Relaxed point defects in LaNiSb2 (P4/nmm)

Each is one defect in a periodic cell, named by the atoms that it adds and removes. Nearby atoms may have rearranged, and its site needn't be the most stable one. Unless it was free, the lattice is the bulk crystal's, which may come from another functional.

One La vacancy (La11Ni12Sb24), relaxed in r2SCAN:
47
Lattice="-4.4214 8.8427 0 0 -4.4214 -10.0884 -13.2641 0 0" pbc="T T T"
Ni -3.101 -1.107 -10.062
Ni -12.16 -0.865 -10.083
Ni -14.376 0.837 -10.071
Ni -5.514 1.38 -10.052
Ni -7.491 3.317 -10.066
Ni -12.166 3.584 -10.067
Sb -5.51 -1.04 -8.992
Sb -14.424 3.219 -8.972
Sb -9.883 3.244 -8.965
Sb -10.054 -1.28 -8.793
Sb -14.225 -1.299 -8.741
Sb -5.443 3.432 -8.587
La -12.15 1.1 -7.654
La -7.744 1.081 -7.676
La -3.292 1.081 -7.655
La -7.74 -3.341 -7.649
La -3.355 -3.307 -7.648
Sb -12.18 -1.139 -5.103
Sb -3.296 3.332 -5.1
Sb -14.411 5.529 -5.074
Sb -5.499 5.549 -5.081
Sb -7.744 -1.102 -5.05
Sb -3.311 -1.116 -5.035
Sb -14.368 1.116 -5.018
Sb -9.956 1.13 -5.04
Sb -5.52 1.106 -5.048
Sb -12.182 3.311 -5.044
Sb -7.759 3.314 -5.046
Sb -9.957 5.54 -5.035
La -5.496 3.358 -2.484
La -14.425 7.755 -2.479
La -14.373 3.319 -2.426
La -9.997 3.353 -2.418
La -9.932 7.741 -2.442
La -5.512 7.741 -2.442
Sb -7.733 1.169 -1.494
Sb -3.407 1.108 -1.203
Sb -7.734 5.502 -1.151
Sb -3.312 5.525 -1.197
Sb -12.196 5.715 -1.209
Sb -12.126 1.189 -1.07
Ni -9.738 1.011 -0.027
Ni -1.201 0.993 -0.01
Ni -5.713 1.087 -0.007
Ni -7.869 3.214 -0.007
Ni -9.982 5.298 -0.002
Ni -16.738 7.744 -0.006

One Ni vacancy (La12Ni11Sb24), relaxed in r2SCAN:
47
Lattice="-4.4214 8.8427 0 0 -4.4214 -10.0884 -13.2641 0 0" pbc="T T T"
Ni -7.648 -1.206 -10.076
Ni -14.193 1.096 -10.064
Ni -7.826 3.212 -10.07
Sb -9.965 -1.037 -8.987
Sb -14.475 -1.124 -8.899
Sb -14.413 3.338 -8.911
Sb -5.578 3.283 -8.861
Sb -10.012 3.478 -8.853
Sb -5.558 -1.062 -8.668
La -12.144 -3.3 -7.703
La -7.818 -3.287 -7.672
La -3.317 -3.313 -7.65
La -12.168 1.116 -7.687
La -7.803 1.129 -7.673
La -3.305 1.116 -7.656
Sb -12.153 -1.094 -5.058
Sb -9.96 1.105 -5.056
Sb -5.53 1.102 -5.055
Sb -12.159 3.32 -5.054
Sb -3.305 3.33 -5.062
Sb -5.515 5.522 -5.052
Sb -7.733 -1.095 -5.047
Sb -3.302 -1.102 -5.044
Sb -14.381 1.089 -5.043
Sb -7.722 3.314 -5.049
Sb -14.383 5.533 -5.034
Sb -9.974 5.514 -5.05
La -14.38 3.309 -2.43
La -9.899 3.278 -2.44
La -5.507 3.293 -2.43
La -14.358 7.735 -2.42
La -9.91 7.735 -2.433
La -5.515 7.723 -2.417
Sb -12.072 1.123 -1.305
Sb -12.09 5.453 -1.336
Sb -7.724 1.022 -1.193
Sb -3.239 1.063 -1.157
Sb -7.734 5.462 -1.236
Sb -3.254 5.55 -1.177
Ni -0.927 1.071 -0.007
Ni -5.492 1.316 -0.033
Ni -12.263 3.269 -0.017
Ni -3.512 3.31 -0.022
Ni -5.511 5.447 0
Ni -9.956 5.737 0.001
Ni -12.212 7.591 -0.022
Ni -16.646 7.848 -0.005

One Sb vacancy (La12Ni12Sb23), relaxed in r2SCAN:
47
Lattice="-4.4214 8.8427 0 0 -4.4214 -10.0884 -13.2641 0 0" pbc="T T T"
Ni -1.249 -3.272 -10.085
Ni -7.762 -1.216 -10.071
Ni -16.564 3.171 -10.086
Ni -12.169 3.155 -10.08
Sb -14.317 -0.997 -8.976
Sb -5.531 -0.96 -8.862
Sb -9.905 3.389 -8.936
Sb -14.367 3.511 -8.859
Sb -5.471 3.397 -8.79
Sb -9.897 -1.024 -8.721
La -7.658 -3.264 -7.676
La -3.304 -3.252 -7.683
La -12.203 -3.237 -7.669
La -12.161 1.173 -7.702
La -3.283 1.161 -7.658
La -7.729 1.18 -7.633
Sb -12.123 -1.077 -5.06
Sb -7.755 -1.097 -5.054
Sb -3.305 -1.086 -5.058
Sb -14.294 1.025 -5.064
Sb -10.029 1.212 -5.062
Sb -12.174 3.365 -5.066
Sb -3.278 3.394 -5.06
Sb -5.511 1.125 -5.049
Sb -7.742 3.384 -5.049
Sb -5.494 5.499 -5.049
Sb -9.973 5.569 -5.048
La -14.369 3.243 -2.477
La -9.961 -1.027 -2.447
La -9.942 3.327 -2.426
La -5.551 3.325 -2.437
La -9.957 7.725 -2.449
La -5.529 7.718 -2.427
Sb -3.357 1.079 -1.361
Sb -12.242 5.478 -1.364
Sb -3.275 5.438 -1.28
Sb -7.718 1.023 -1.214
Sb -12.21 1.061 -1.177
Sb -7.78 5.509 -1.153
Ni -9.951 1.332 -0.05
Ni -5.486 1.274 0.001
Ni -3.336 3.191 -0.004
Ni -11.976 3.322 -0.035
Ni -10.115 5.539 -0.001
Ni -5.481 5.695 -0.049
Ni -14.37 5.762 -0.023
Ni -7.603 7.79 -0.021
